Relaxed structures: P4/nmm CaHBr(001) on P63/mmc GaSe(0001)

5 cells of CaHBr(001) on 6 of GaSe(0001), with [100] along [11-20]; the film is strained by +1.7% and −2.2% in the plane and +0.2% along its normal. The learned potential PET-MAD placed the film on the substrate, for up to three pairs of terminations. DFT then relaxed up to 6 Å on each side of the interface, with the rest of the substrate held and the rest of the film rigid, and the same atoms of each slab alone.

The interface (30 Br, 30 Ca, 36 Ga, 30 H and 36 Se atoms), relaxed in r2SCAN+rVV10:
162
Lattice="3.7575 0 0 0 19.5245 0 0 0 60.48" pbc="T T F"
Se 3.757 2.173 7.564
Se 1.878 5.427 7.564
Se 3.757 8.681 7.564
Se 1.878 11.935 7.564
Se 3.757 15.189 7.564
Se 1.878 18.443 7.564
Ga 1.877 1.087 8.727
Ga 3.755 4.341 8.727
Ga 1.877 7.596 8.727
Ga 3.755 10.85 8.727
Ga 1.877 14.104 8.727
Ga 3.755 17.358 8.727
Ga 1.88 1.085 11.168
Ga 0.001 4.339 11.168
Ga 1.88 7.593 11.168
Ga 0.001 10.847 11.168
Ga 1.88 14.101 11.168
Ga 0.001 17.355 11.168
Se 0 2.169 12.329
Se 1.879 5.423 12.329
Se 0 8.678 12.329
Se 1.879 11.932 12.329
Se 0 15.186 12.329
Se 1.879 18.44 12.329
Se 1.879 1.085 15.589
Se 0 4.339 15.589
Se 1.879 7.593 15.589
Se 0 10.847 15.589
Se 1.879 14.101 15.589
Se 0 17.355 15.589
Ga 0 2.169 16.748
Ga 1.879 5.423 16.748
Ga 0 8.678 16.748
Ga 1.879 11.932 16.748
Ga 0 15.186 16.748
Ga 1.879 18.44 16.748
Ga 0 2.169 19.182
Ga 1.879 5.423 19.182
Ga 0 8.678 19.182
Ga 1.879 11.932 19.182
Ga 0 15.186 19.182
Ga 1.879 18.44 19.182
Se 1.879 1.085 20.341
Se 0 4.339 20.341
Se 1.879 7.593 20.341
Se 0 10.847 20.341
Se 1.879 14.101 20.341
Se 0 17.355 20.341
Se 0 2.169 23.601
Se 1.879 5.423 23.601
Se 0 8.678 23.601
Se 1.879 11.932 23.601
Se 0 15.186 23.601
Se 1.879 18.44 23.601
Ga 3.755 17.356 24.749
Ga 1.88 1.086 24.753
Ga 3.756 4.339 24.759
Ga 1.88 7.593 24.765
Ga 3.756 10.849 24.762
Ga 1.881 14.104 24.757
Ga 1.885 1.085 27.178
Ga 3.752 4.33 27.193
Ga 1.881 7.589 27.205
Ga 3.752 10.851 27.2
Ga 1.887 14.11 27.187
Ga 3.746 17.356 27.17
Se 0.01 2.154 28.345
Se 0.011 15.196 28.34
Se 1.863 18.437 28.32
Se 1.87 5.41 28.355
Se 0.004 8.678 28.363
Se 1.87 11.945 28.352
Br 2.588 2.907 31.864
Br 2.622 6.812 31.857
Br 2.627 10.692 31.863
Br 2.585 14.6 31.869
Br 2.647 18.517 31.9
Ca 0.738 0.951 33.219
Ca 0.731 4.856 33.203
Ca 0.741 8.752 33.214
Ca 0.731 12.651 33.207
Ca 0.737 16.557 33.221
H 2.615 0.951 34.502
H 0.73 2.903 34.492
H 2.611 4.855 34.494
H 0.737 6.801 34.49
H 2.618 8.752 34.501
H 0.738 10.704 34.492
H 2.611 12.651 34.496
H 0.729 14.605 34.494
H 2.615 16.557 34.503
H 0.742 18.516 34.5
Ca 2.612 2.901 35.788
Ca 2.614 6.801 35.785
Ca 2.615 10.704 35.786
Ca 2.611 14.606 35.789
Ca 2.617 18.516 35.788
Br 0.735 0.943 37.095
Br 0.735 4.848 37.095
Br 0.735 8.753 37.095
Br 0.735 12.658 37.095
Br 0.735 16.563 37.095
Br 2.614 2.896 39.773
Br 2.614 6.801 39.773
Br 2.614 10.705 39.773
Br 2.614 14.61 39.773
Br 2.614 18.515 39.773
Ca 0.735 0.943 41.087
Ca 0.735 4.848 41.087
Ca 0.735 8.753 41.087
Ca 0.735 12.658 41.087
Ca 0.735 16.563 41.087
H 2.614 0.943 42.383
H 0.735 2.896 42.383
H 2.614 4.848 42.383
H 0.735 6.801 42.383
H 2.614 8.753 42.383
H 0.735 10.705 42.383
H 2.614 12.658 42.383
H 0.735 14.61 42.383
H 2.614 16.563 42.383
H 0.735 18.515 42.383
Ca 2.614 2.896 43.678
Ca 2.614 6.801 43.678
Ca 2.614 10.705 43.678
Ca 2.614 14.61 43.678
Ca 2.614 18.515 43.678
Br 0.735 0.943 44.993
Br 0.735 4.848 44.993
Br 0.735 8.753 44.993
Br 0.735 12.658 44.993
Br 0.735 16.563 44.993
Br 2.614 2.896 47.67
Br 2.614 6.801 47.67
Br 2.614 10.705 47.67
Br 2.614 14.61 47.67
Br 2.614 18.515 47.67
Ca 0.73 0.945 48.974
Ca 0.73 4.85 48.974
Ca 0.73 8.755 48.974
Ca 0.73 12.66 48.974
Ca 0.73 16.565 48.974
H 2.613 0.945 50.275
H 0.728 2.897 50.268
H 2.613 4.85 50.275
H 0.728 6.802 50.268
H 2.613 8.755 50.275
H 0.728 10.707 50.268
H 2.613 12.659 50.275
H 0.728 14.611 50.268
H 2.613 16.564 50.275
H 0.728 18.516 50.268
Ca 2.611 2.897 51.562
Ca 2.611 6.802 51.562
Ca 2.611 10.707 51.562
Ca 2.611 14.612 51.562
Ca 2.611 18.517 51.562
Br 0.732 0.946 52.921
Br 0.732 4.851 52.921
Br 0.732 8.756 52.921
Br 0.732 12.661 52.921
Br 0.732 16.566 52.921

The strained slab of P4/nmm CaHBr(001) alone (30 Br, 30 Ca and 30 H atoms), relaxed in r2SCAN+rVV10:
90
Lattice="3.7575 0 0 0 19.5245 0 0 0 34.56" pbc="T T F"
Br 2.612 2.898 6.742
Br 2.612 6.803 6.742
Br 2.611 10.708 6.743
Br 2.61 14.613 6.742
Br 2.61 18.518 6.742
Ca 0.734 0.945 8.098
Ca 0.734 4.85 8.098
Ca 0.734 8.754 8.098
Ca 0.734 12.661 8.097
Ca 0.734 16.565 8.098
H 2.612 0.945 9.395
H 0.735 2.895 9.388
H 2.612 4.85 9.395
H 0.735 6.801 9.388
H 2.612 8.755 9.395
H 0.734 10.705 9.386
H 2.612 12.659 9.394
H 0.735 14.61 9.388
H 2.612 16.564 9.394
H 0.734 18.515 9.388
Ca 2.614 2.896 10.687
Ca 2.614 6.802 10.688
Ca 2.612 10.706 10.685
Ca 2.614 14.611 10.687
Ca 2.613 18.517 10.687
Br 0.736 0.941 11.993
Br 0.736 4.846 11.993
Br 0.736 8.751 11.993
Br 0.736 12.656 11.993
Br 0.736 16.561 11.993
Br 2.615 2.893 14.67
Br 2.615 6.798 14.67
Br 2.615 10.703 14.67
Br 2.615 14.608 14.67
Br 2.615 18.513 14.67
Ca 0.736 0.941 15.985
Ca 0.736 4.846 15.985
Ca 0.736 8.751 15.985
Ca 0.736 12.656 15.985
Ca 0.736 16.561 15.985
H 2.615 0.941 17.28
H 0.736 2.893 17.28
H 2.615 4.846 17.28
H 0.736 6.798 17.28
H 2.615 8.751 17.28
H 0.736 10.703 17.28
H 2.615 12.656 17.28
H 0.736 14.608 17.28
H 2.615 16.561 17.28
H 0.736 18.513 17.28
Ca 2.615 2.893 18.576
Ca 2.615 6.798 18.576
Ca 2.615 10.703 18.576
Ca 2.615 14.608 18.576
Ca 2.615 18.513 18.576
Br 0.736 0.941 19.891
Br 0.736 4.846 19.891
Br 0.736 8.751 19.891
Br 0.736 12.656 19.891
Br 0.736 16.561 19.891
Br 2.615 2.893 22.568
Br 2.615 6.798 22.568
Br 2.615 10.703 22.568
Br 2.615 14.608 22.568
Br 2.615 18.513 22.568
Ca 0.73 0.943 23.872
Ca 0.73 4.848 23.872
Ca 0.73 8.753 23.872
Ca 0.73 12.658 23.872
Ca 0.73 16.563 23.872
H 2.613 0.943 25.173
H 0.728 2.895 25.166
H 2.613 4.848 25.173
H 0.728 6.8 25.166
H 2.613 8.752 25.173
H 0.728 10.704 25.166
H 2.613 12.657 25.173
H 0.728 14.609 25.166
H 2.613 16.562 25.173
H 0.728 18.514 25.166
Ca 2.611 2.895 26.459
Ca 2.611 6.8 26.459
Ca 2.611 10.705 26.459
Ca 2.611 14.61 26.459
Ca 2.611 18.515 26.459
Br 0.732 0.944 27.818
Br 0.732 4.849 27.818
Br 0.732 8.754 27.818
Br 0.732 12.659 27.818
Br 0.732 16.564 27.818
